Relaxed point defects in CaGeB2O6 (R-3)

Each is one defect in a periodic cell, named by the atoms that it adds and removes. Nearby atoms may have rearranged, and its site needn't be the most stable one. Unless it was free, the lattice is the bulk crystal's, which may come from another functional.

Be in place of one B atom (B21BeCa11Ge11O66, charge +1), loosely relaxed in r2SCAN:
110
Lattice="-2.3539 -1.359 10.4235 -9.4157 2.7181 -5.2118 2.3539 -9.5133 -5.2118" pbc="T T T"
Ge -6.953 -4.031 -7.883
Be -7.309 -7.088 -7.446
B -2.412 -6.769 -6.785
O -5.487 -3.775 -6.757
O -3.318 -7.831 -6.694
O -7.275 -5.561 -6.714
O -8.025 -3.008 -6.709
O -6.066 -6.456 -6.627
Ca -7.091 -1.454 -5.256
Ca -4.697 -5.371 -5.158
O -3.823 -7.085 -3.753
O -6.074 0.137 -3.824
B -4.697 -8.149 -3.66
O -1.278 -8.029 -3.704
O -6.055 -7.944 -3.711
O -8.585 -7.09 -3.665
O 0.903 -7.092 -3.678
O -1.809 -5.376 -3.715
O -6.577 -5.336 -3.715
O -3.684 -3.884 -3.694
O -8.419 -3.825 -3.745
O -6.194 -2.989 -3.718
O -4.168 -1.28 -3.708
O -8.871 -1.156 -3.679
B 0.079 -8.183 -3.569
B -7.064 -4.055 -3.649
B -2.326 -4.099 -3.633
B -9.492 0.054 -3.569
O 0.694 -9.429 -3.471
O -8.733 1.268 -3.436
Ge -6.969 1.262 -2.723
Ge -7.056 -6.789 -2.601
Ge -2.334 -6.825 -2.616
Ge -4.7 -2.717 -2.596
B 0.026 -5.506 -1.562
B -4.689 -5.433 -1.571
B -7.063 -1.315 -1.558
O -7.573 -8.233 -1.475
O -2.906 -8.244 -1.524
O -0.816 -6.591 -1.501
O -5.545 -6.509 -1.504
O -8.06 -5.612 -1.503
O -3.33 -5.633 -1.515
O -5.209 -4.158 -1.498
O -0.466 -4.223 -1.478
O -7.912 -2.387 -1.494
O -3.214 -2.431 -1.475
O -0.994 -1.589 -1.465
O -5.704 -1.499 -1.515
B -2.351 -1.365 -1.535
O -7.581 -0.018 -1.507
O -2.838 -0.077 -1.447
Ca 0.111 -8.248 -0.006
Ca -4.693 -8.131 -0.031
Ca -7.037 -4.07 -0.027
Ca -2.351 -4.091 -0.024
Ca -9.446 0.037 0.027
Ca -4.718 0.025 0.014
O -8.401 -6.606 1.407
O -8.862 -3.965 1.445
O -6.56 -8.107 1.491
O -1.814 -8.072 1.491
B -7.05 -6.809 1.524
B -2.327 -6.791 1.54
O -3.693 -6.614 1.468
O -6.192 -5.746 1.452
O -1.49 -5.696 1.473
O -4.201 -3.99 1.46
B -9.405 -2.698 1.541
O -6.082 -2.526 1.483
O -1.418 -2.53 1.486
O -8.586 -1.603 1.504
O -3.886 -1.616 1.521
O -6.546 0.086 1.487
B -4.725 -2.719 1.551
Ge -2.362 -9.501 2.612
Ge -4.694 -5.441 2.578
Ge -0.003 -5.401 2.602
Ge -7.072 -1.345 2.6
Ge -2.461 -1.471 2.725
B 0 -8.118 3.647
B -7.013 -4.043 3.625
O -0.875 -9.184 3.743
O -3.419 -8.371 3.716
O -5.273 -6.866 3.684
O -0.507 -6.845 3.707
O -3.181 -5.28 3.694
O -1.022 -4.256 3.709
O -5.657 -4.237 3.687
B -2.393 -4.158 3.66
O -3.025 -2.943 3.712
O -7.571 -2.79 3.71
O -5.597 -1.09 3.743
O -8.057 -0.174 3.712
B -9.415 0.002 3.672
B -4.755 -0.008 3.677
O -1.046 -1.261 3.822
O -10.266 -1.082 3.775
O -3.409 -0.219 3.779
Ca -0.031 -10.841 5.118
Ca -2.33 -6.855 5.215
Ca -4.719 -2.73 5.245
O -1.353 -5.273 6.728
O -3.841 -4.373 6.737
O -1.843 -2.649 6.747
B -7.043 -1.383 6.729
O -6.248 -0.272 6.725
B -2.365 -1.38 6.809
O -3.728 -1.186 6.75
Ge -2.338 -4.107 7.839

Be in place of one B atom (B21BeCa11Ge11O66, charge +3), loosely relaxed in r2SCAN:
110
Lattice="-2.3539 -1.359 10.4235 -9.4157 2.7181 -5.2118 2.3539 -9.5133 -5.2118" pbc="T T T"
Ge -6.969 -3.943 -7.955
Be -7.297 -7.058 -7.659
B -2.42 -6.77 -6.784
O -5.523 -3.823 -6.764
O -3.33 -7.831 -6.682
O -8.017 -3.046 -6.718
O -6.188 -6.438 -6.487
O -7.306 -5.651 -6.515
Ca -7.11 -1.456 -5.256
Ca -4.627 -5.349 -5.089
O -6.067 0.112 -3.846
B -4.684 -8.156 -3.659
O -1.264 -8.034 -3.706
O -6.042 -7.939 -3.722
O -8.575 -7.087 -3.67
O -3.809 -7.094 -3.746
O 0.904 -7.067 -3.693
O -1.802 -5.388 -3.71
O -6.558 -5.33 -3.699
O -3.658 -3.878 -3.681
O -8.408 -3.814 -3.749
O -6.173 -2.992 -3.727
O -4.152 -1.288 -3.707
O -8.87 -1.143 -3.684
B 0.087 -8.166 -3.583
B -7.052 -4.051 -3.649
B -2.304 -4.107 -3.62
B -9.488 0.06 -3.569
O 0.73 -9.405 -3.485
O -8.735 1.287 -3.407
Ge -6.93 1.215 -2.73
Ge -7.048 -6.782 -2.601
Ge -2.324 -6.839 -2.612
Ge -4.685 -2.712 -2.589
B 0.026 -5.516 -1.568
B -4.672 -5.442 -1.572
B -7.066 -1.327 -1.561
O -2.878 -8.266 -1.517
O -7.549 -8.236 -1.487
O -0.809 -6.598 -1.5
O -5.536 -6.512 -1.505
O -3.315 -5.653 -1.512
O -8.064 -5.624 -1.476
O -5.181 -4.163 -1.505
O -0.439 -4.232 -1.472
O -7.917 -2.395 -1.507
O -3.204 -2.432 -1.47
O -0.985 -1.596 -1.471
O -5.707 -1.508 -1.519
B -2.344 -1.367 -1.536
O -7.586 -0.027 -1.512
O -2.822 -0.076 -1.442
Ca -6.986 -4.052 -0.063
Ca -4.688 -8.135 -0.024
Ca -2.357 -4.087 -0.028
Ca -9.44 0.036 0.048
Ca -4.718 0.03 -0.005
Ca -0.013 -8.212 0.08
O -8.832 -3.944 1.386
O -6.574 -8.118 1.518
O -1.856 -8.055 1.508
O -3.72 -6.592 1.466
O -6.265 -5.75 1.464
O -1.501 -5.688 1.476
O -4.223 -3.992 1.468
B -9.393 -2.676 1.508
B -4.737 -2.718 1.543
O -6.091 -2.524 1.489
O -1.413 -2.512 1.496
O -8.576 -1.586 1.483
O -3.892 -1.616 1.486
O -6.531 0.082 1.496
B -7.081 -6.836 1.572
B -2.354 -6.771 1.552
O -8.47 -6.712 1.569
Ge -2.377 -9.502 2.617
Ge -4.722 -5.443 2.57
Ge -0.004 -5.395 2.595
Ge -7.065 -1.349 2.599
Ge -2.482 -1.471 2.675
B -0.002 -8.11 3.649
B -7.055 -4.06 3.622
O -0.884 -9.17 3.734
O -3.431 -8.37 3.72
O -5.288 -6.865 3.679
O -0.508 -6.835 3.697
O -3.202 -5.245 3.691
O -5.706 -4.268 3.698
O -1.025 -4.234 3.703
B -2.398 -4.139 3.651
O -3 -2.907 3.711
O -7.613 -2.815 3.685
O -5.575 -1.117 3.74
O -8.038 -0.182 3.71
B -9.395 -0.002 3.665
B -4.738 -0.033 3.674
O -1.016 -1.158 3.783
O -10.252 -1.079 3.767
O -3.375 -0.224 3.753
Ca -0.019 -10.837 5.042
Ca -2.354 -6.835 5.185
Ca -4.704 -2.755 5.26
O -1.338 -5.277 6.726
O -3.814 -4.388 6.739
O -1.844 -2.645 6.742
B -7.032 -1.396 6.718
O -3.725 -1.167 6.738
O -6.255 -0.276 6.73
B -2.364 -1.372 6.806
Ge -2.324 -4.106 7.844

Be in place of one B atom (B21BeCa11Ge11O66, atomic moments summing to 0.8 μB), loosely relaxed in r2SCAN:
110
Lattice="-2.3539 -1.359 10.4235 -9.4157 2.7181 -5.2118 2.3539 -9.5133 -5.2118" pbc="T T T"
Ge -7.083 -4.038 -7.817
Be -7.062 -6.801 -6.85
B -2.329 -6.808 -6.783
O -3.118 -7.928 -6.746
O -5.555 -3.787 -6.708
O -8.061 -2.816 -6.749
O -5.583 -7.051 -6.639
O -7.581 -5.39 -6.637
Ca -4.704 -5.422 -5.2
Ca -7.058 -1.354 -5.21
O 0.544 -9.424 -3.666
B -4.706 -8.145 -3.655
O -6.068 -7.958 -3.708
O -1.355 -7.975 -3.719
O -8.57 -7.06 -3.704
O -3.857 -7.065 -3.725
O 0.841 -7.065 -3.736
O -6.539 -5.341 -3.706
O -1.828 -5.346 -3.728
B -7.061 -4.069 -3.652
B -2.346 -4.072 -3.661
O -8.422 -3.878 -3.723
O -3.707 -3.884 -3.716
O -6.214 -2.987 -3.719
O -8.891 -1.259 -3.711
O -4.187 -1.274 -3.712
O -6.062 0.186 -3.734
O -8.592 1.11 -3.661
B 0.007 -8.156 -3.646
B -9.42 0.009 -3.643
Ge -7.06 -6.787 -2.599
Ge -2.345 -6.791 -2.614
Ge -4.703 -2.72 -2.602
Ge -7.016 1.354 -2.604
B -4.701 -5.439 -1.563
B -0.01 -5.402 -1.572
B -7.06 -1.367 -1.556
B -2.351 -1.347 -1.563
O -7.579 -8.233 -1.491
O -2.866 -8.23 -1.498
O -5.547 -6.521 -1.491
O -0.828 -6.509 -1.504
O -8.048 -5.616 -1.48
O -3.34 -5.626 -1.505
O -5.216 -4.165 -1.496
O -0.553 -4.141 -1.507
O -7.915 -2.443 -1.492
O -3.193 -2.433 -1.498
O -5.7 -1.559 -1.49
O -0.989 -1.528 -1.507
O -7.57 -0.093 -1.497
O -2.869 -0.074 -1.493
Ca -4.703 -8.159 -0.011
Ca -0.018 -8.154 0.02
Ca -7.043 -4.065 -0.005
Ca -2.372 -4.076 -0.01
Ca -9.405 -0.002 0.009
Ca -4.713 -0.012 0
Ca -0.001 -0.003 -0.002
O -6.542 -8.071 1.477
O -1.839 -8.059 1.491
O -8.44 -6.638 1.546
O -3.724 -6.604 1.475
O -6.239 -5.712 1.498
O -1.518 -5.699 1.489
O -8.902 -3.985 1.474
O -4.216 -4.004 1.478
O -6.08 -2.526 1.497
O -1.367 -2.534 1.477
O -8.572 -1.628 1.5
O -3.873 -1.642 1.477
O -6.546 0.092 1.493
B -7.073 -6.805 1.566
B -2.36 -6.788 1.551
B -9.42 -2.709 1.551
B -4.721 -2.727 1.554
Ge -2.343 -9.507 2.601
Ge -4.72 -5.45 2.604
Ge -0.008 -5.429 2.601
Ge -2.386 -1.399 2.605
Ge -7.063 -1.349 2.604
B -2.382 -4.099 3.641
O -0.831 -9.239 3.713
O -3.318 -8.32 3.705
B 0.006 -8.149 3.652
O -5.239 -6.909 3.701
O -0.517 -6.878 3.708
O -3.203 -5.201 3.699
O -5.7 -4.273 3.721
O -1.014 -4.259 3.712
B -7.059 -4.067 3.655
O -2.951 -2.852 3.677
O -7.574 -2.794 3.72
O -10.267 -1.077 3.723
O -5.562 -1.074 3.718
O -8.059 -0.186 3.714
O -3.356 -0.19 3.714
B -9.42 0.005 3.655
B -4.714 0.005 3.653
O -0.968 -1.153 3.78
Ca -2.348 -6.786 5.2
Ca -4.722 -2.709 5.206
O -1.364 -5.233 6.696
O -3.862 -4.341 6.689
O -1.832 -2.624 6.707
O -3.713 -1.168 6.699
O -6.203 -0.278 6.69
B -7.052 -1.358 6.765
B -2.351 -1.352 6.77
Ge -2.359 -4.066 7.814

Be in place of one B atom (B21BeCa11Ge11O66, charge +2, atomic moments summing to 0.9 μB), loosely relaxed in r2SCAN:
110
Lattice="-2.3539 -1.359 10.4235 -9.4157 2.7181 -5.2118 2.3539 -9.5133 -5.2118" pbc="T T T"
Ge -6.963 -3.948 -7.946
Be -7.334 -7.099 -7.608
B -2.42 -6.772 -6.785
O -5.518 -3.807 -6.778
O -3.327 -7.837 -6.693
O -8.013 -3.021 -6.725
O -6.167 -6.446 -6.539
O -7.284 -5.621 -6.549
Ca -7.109 -1.457 -5.258
Ca -4.649 -5.348 -5.108
O -3.806 -7.091 -3.756
O -6.071 0.123 -3.844
B -4.686 -8.153 -3.665
O -1.254 -8.038 -3.703
O -6.043 -7.935 -3.732
O -8.58 -7.082 -3.666
O 0.909 -7.07 -3.684
O -1.804 -5.384 -3.714
O -6.562 -5.331 -3.706
B -7.055 -4.052 -3.652
O -3.666 -3.879 -3.685
O -8.411 -3.816 -3.749
O -6.177 -2.992 -3.728
O -4.16 -1.283 -3.708
O -8.871 -1.148 -3.686
B 0.099 -8.173 -3.57
B -2.309 -4.102 -3.623
B -9.497 0.052 -3.566
O 0.736 -9.414 -3.462
O -8.741 1.28 -3.414
Ge -6.948 1.227 -2.73
Ge -7.048 -6.788 -2.607
Ge -2.323 -6.836 -2.614
Ge -4.689 -2.713 -2.593
B 0.029 -5.51 -1.57
B -4.672 -5.441 -1.575
B -7.066 -1.325 -1.561
O -2.886 -8.258 -1.52
O -7.555 -8.233 -1.483
O -0.805 -6.597 -1.504
O -5.534 -6.511 -1.512
O -8.061 -5.625 -1.483
O -3.313 -5.645 -1.514
O -5.184 -4.162 -1.507
O -0.445 -4.228 -1.474
O -7.915 -2.394 -1.501
O -3.21 -2.428 -1.469
O -0.991 -1.593 -1.459
O -5.707 -1.504 -1.518
B -2.348 -1.364 -1.53
O -7.585 -0.026 -1.514
O -2.833 -0.075 -1.439
Ca -6.991 -4.055 -0.064
Ca -4.69 -8.129 -0.036
Ca -2.351 -4.087 -0.024
Ca -9.459 0.041 0.027
Ca -4.714 0.026 0.01
Ca 0.015 -8.227 0.06
O -8.84 -3.937 1.385
O -6.575 -8.113 1.51
O -1.845 -8.063 1.508
O -8.446 -6.663 1.517
O -3.716 -6.6 1.47
O -6.235 -5.749 1.451
O -1.498 -5.695 1.473
O -4.212 -3.991 1.465
B -9.395 -2.668 1.511
B -4.73 -2.718 1.549
O -6.085 -2.524 1.485
O -1.422 -2.527 1.501
O -8.577 -1.579 1.491
O -3.885 -1.616 1.509
O -6.535 0.084 1.49
B -7.069 -6.821 1.552
B -2.351 -6.779 1.55
Ge -2.371 -9.506 2.619
Ge -4.714 -5.439 2.576
Ge -0.006 -5.399 2.598
Ge -7.063 -1.345 2.602
Ge -2.478 -1.488 2.717
B -7.041 -4.057 3.617
O -0.883 -9.175 3.744
O -3.431 -8.372 3.72
B 0.001 -8.116 3.65
O -5.292 -6.871 3.679
O -0.504 -6.843 3.7
O -3.197 -5.27 3.693
O -5.69 -4.258 3.694
O -1.025 -4.254 3.704
B -2.397 -4.159 3.658
O -3.016 -2.934 3.724
O -7.603 -2.81 3.688
O -5.583 -1.107 3.743
O -8.044 -0.18 3.713
B -9.4 0.001 3.667
B -4.745 -0.024 3.674
O -1.032 -1.195 3.803
O -10.258 -1.076 3.774
O -3.389 -0.225 3.767
Ca -0.015 -10.836 5.072
Ca -2.345 -6.843 5.196
Ca -4.712 -2.749 5.255
O -1.341 -5.267 6.721
O -3.822 -4.381 6.741
O -1.843 -2.643 6.747
B -7.035 -1.39 6.719
O -3.727 -1.174 6.746
O -6.255 -0.272 6.728
B -2.363 -1.372 6.809
Ge -2.33 -4.101 7.844

Be in place of one B atom (B49BeCa25Ge25O150, charge -1), relaxed in r2SCAN:
250
Lattice="-11.7697 -6.7952 5.2118 0 13.5905 5.2118 -11.7697 6.7952 -5.2118" pbc="T T T"
Ca -11.771 6.792 -5.171
O -10.924 5.154 -3.703
O -13.613 6.879 -3.703
O -10.775 8.346 -3.702
Ge -14.116 5.409 -2.573
Ge -9.399 5.453 -2.573
Ge -11.796 9.516 -2.572
B -18.836 2.709 -1.561
B -14.151 2.683 -1.565
B -9.408 2.693 -1.557
B -4.701 2.716 -1.561
B -16.501 6.797 -1.557
Be -11.77 6.793 -1.582
B -7.021 6.786 -1.565
B -14.139 10.91 -1.565
B -9.401 10.888 -1.556
B -11.774 14.955 -1.561
O -17.475 2.519 -1.5
O -12.784 2.516 -1.491
O -8.045 2.496 -1.484
O -14.724 3.924 -1.533
O -9.906 3.96 -1.493
O -5.216 3.989 -1.5
O -17.354 5.715 -1.485
O -7.808 5.669 -1.532
O -15.155 6.595 -1.493
O -7.559 8.053 -1.491
O -14.968 9.81 -1.491
O -10.25 9.824 -1.492
O -12.778 10.786 -1.532
O -9.912 12.168 -1.484
O -12.619 13.871 -1.5
O -12.725 5.621 -1.443
O -10.278 6.552 -1.442
O -12.308 8.206 -1.442
Ca -4.694 -0.006 0.016
Ca -21.197 4.064 0.016
Ca -16.484 4.084 -0.006
Ca -11.758 4.128 -0.04
Ca -7.065 4.064 -0.006
Ca -2.351 4.076 0.002
Ca -14.085 8.118 -0.039
Ca -9.468 8.136 -0.038
Ca -11.76 12.232 -0.006
Ca -9.421 16.321 0.016
O -17.964 -1.643 1.474
O -13.27 -1.641 1.488
O -8.574 -1.641 1.492
O -3.865 -1.648 1.499
O -20.659 0.084 1.468
O -15.949 0.085 1.476
O -11.246 0.084 1.488
O -6.551 0.08 1.488
B -16.471 1.358 1.548
O -17.832 1.546 1.487
O -13.13 1.537 1.494
O -8.425 1.546 1.493
O -3.719 1.548 1.504
O -20.339 2.442 1.505
O -15.63 2.446 1.488
O -10.929 2.447 1.488
O -6.219 2.44 1.493
O -1.516 2.449 1.469
O -23.034 4.167 1.5
O -18.316 4.161 1.492
O -13.596 4.161 1.495
O -8.895 4.167 1.497
O -4.196 4.167 1.486
B -4.713 5.44 1.548
O -20.193 5.629 1.489
O -15.481 5.617 1.497
O -10.778 5.618 1.532
O -6.075 5.624 1.488
O -1.367 5.647 1.474
O -17.987 6.519 1.493
O -13.283 6.523 1.532
O -8.577 6.528 1.495
O -3.871 6.528 1.476
O -20.673 8.242 1.491
O -15.955 8.238 1.488
O -11.248 8.24 1.533
O -6.538 8.244 1.494
O -17.843 9.694 1.488
O -13.137 9.692 1.496
O -8.427 9.695 1.489
O -3.716 9.712 1.488
O -15.643 10.599 1.494
O -10.933 10.597 1.498
O -6.222 10.602 1.489
O -18.325 12.309 1.487
O -13.606 12.31 1.488
O -8.899 12.314 1.494
B -14.128 13.582 1.548
O -15.49 13.766 1.476
O -10.777 13.777 1.492
O -6.064 13.779 1.491
O -13.283 14.666 1.486
O -8.567 14.67 1.488
O -15.98 16.375 1.474
O -11.254 16.388 1.505
O -13.136 17.845 1.468
O -8.413 17.86 1.499
B -21.187 1.351 1.564
B -11.767 1.36 1.551
B -7.063 1.357 1.557
B -2.349 1.359 1.564
B -18.832 5.434 1.557
B -14.117 5.433 1.564
B -9.417 5.441 1.565
B -16.478 9.507 1.551
B -11.775 9.507 1.565
B -7.066 9.513 1.551
B -9.416 13.588 1.557
B -11.775 17.669 1.564
Ge -16.466 -1.359 2.597
Ge -11.767 -1.361 2.603
Ge -7.068 -1.365 2.606
Ge -18.833 2.709 2.608
Ge -14.119 2.717 2.595
Ge -9.422 2.72 2.598
Ge -4.703 2.719 2.608
Ge -21.187 6.8 2.606
Ge -16.472 6.796 2.598
Ge -11.77 6.794 2.623
Ge -7.066 6.798 2.596
Ge -2.362 6.803 2.597
Ge -18.834 10.868 2.603
Ge -14.126 10.865 2.596
Ge -9.417 10.864 2.598
Ge -4.71 10.874 2.603
Ge -16.482 14.936 2.597
Ge -7.056 14.945 2.606
Ge -11.776 14.951 2.608
B -14.116 -0.001 3.644
B -9.422 -0.002 3.649
B -16.474 4.079 3.647
B -7.068 4.077 3.647
B -18.829 8.158 3.649
B -4.713 8.16 3.644
B -16.482 12.222 3.644
B -11.769 12.224 3.647
B -7.06 12.224 3.65
O -15.108 -4.265 3.713
O -10.407 -4.266 3.716
B -11.77 -4.082 3.654
O -12.288 -2.808 3.713
O -7.589 -2.814 3.716
O -14.947 -1.094 3.698
O -10.261 -1.091 3.717
O -17.421 -0.167 3.701
O -12.753 -0.186 3.71
O -8.063 -0.189 3.71
O -14.637 1.27 3.711
O -9.94 1.271 3.713
O -5.246 1.28 3.714
O -17.315 2.993 3.708
O -12.614 2.987 3.716
O -7.912 2.992 3.715
O -19.808 3.899 3.714
O -15.113 3.887 3.714
O -10.41 3.881 3.722
O -5.707 3.891 3.708
B -11.77 4.073 3.659
O -12.283 5.347 3.741
O -16.992 5.352 3.714
O -7.582 5.352 3.715
O -2.918 5.38 3.701
O -19.67 7.074 3.71
O -14.973 7.071 3.722
O -10.261 7.073 3.742
O -5.554 7.073 3.711
O -22.181 7.976 3.716
O -17.468 7.97 3.713
O -12.767 7.961 3.741
O -8.052 7.966 3.716
O -3.351 7.986 3.698
B -14.126 8.153 3.659
B -9.414 8.154 3.659
O -19.352 9.428 3.717
O -14.645 9.427 3.716
O -9.927 9.428 3.723
O -5.235 9.432 3.71
O -0.525 9.432 3.714
O -22.029 11.142 3.716
O -17.323 11.134 3.71
O -12.616 11.141 3.715
O -7.903 11.139 3.714
O -3.196 11.145 3.713
O -19.826 12.043 3.712
O -15.12 12.037 3.712
O -10.408 12.035 3.715
O -5.697 12.042 3.717
B -21.189 12.23 3.654
B -2.353 12.231 3.654
O -17.013 13.489 3.698
O -12.289 13.495 3.708
O -7.577 13.495 3.71
O -2.875 13.503 3.716
O -19.678 15.212 3.714
O -14.972 15.166 3.701
O -10.257 15.2 3.714
O -5.54 15.217 3.716
Ca -16.474 1.373 5.206
Ca -11.773 1.356 5.211
Ca -7.07 1.355 5.206
Ca -18.831 5.442 5.206
Ca -14.128 5.438 5.209
Ca -9.418 5.428 5.209
Ca -4.725 5.429 5.205
Ca -16.478 9.514 5.21
Ca -11.764 9.513 5.209
Ca -7.06 9.509 5.211
Ca -2.357 9.514 5.213
Ca -18.834 13.584 5.214
Ca -14.111 13.576 5.206
Ca -9.41 13.582 5.206
O -10.928 -0.271 6.711
O -13.609 1.456 6.7
O -10.783 2.908 6.704
O -13.28 3.812 6.705
O -8.577 3.801 6.705
O -15.958 5.524 6.705
O -11.248 5.522 6.709
O -13.132 6.976 6.709
O -8.433 6.976 6.705
O -15.629 7.881 6.704
O -10.931 7.881 6.71
O -6.229 7.87 6.7
O -18.309 9.595 6.711
O -13.597 9.592 6.705
O -8.899 9.591 6.704
O -15.474 11.054 6.7
O -10.776 11.055 6.706
O -6.074 11.054 6.711
B -11.777 -1.357 6.772
B -14.124 2.728 6.767
B -9.422 2.719 6.77
B -16.473 6.797 6.769
B -11.77 6.793 6.774
B -7.073 6.788 6.767
B -18.825 10.874 6.771
B -14.114 10.864 6.768
B -9.416 10.864 6.77
B -4.709 10.863 6.771
Ge -11.772 4.081 7.821
Ge -9.42 8.148 7.822
Ge -14.119 8.151 7.821
O -12.761 5.255 8.928
O -9.943 6.705 8.929
O -12.608 8.42 8.929
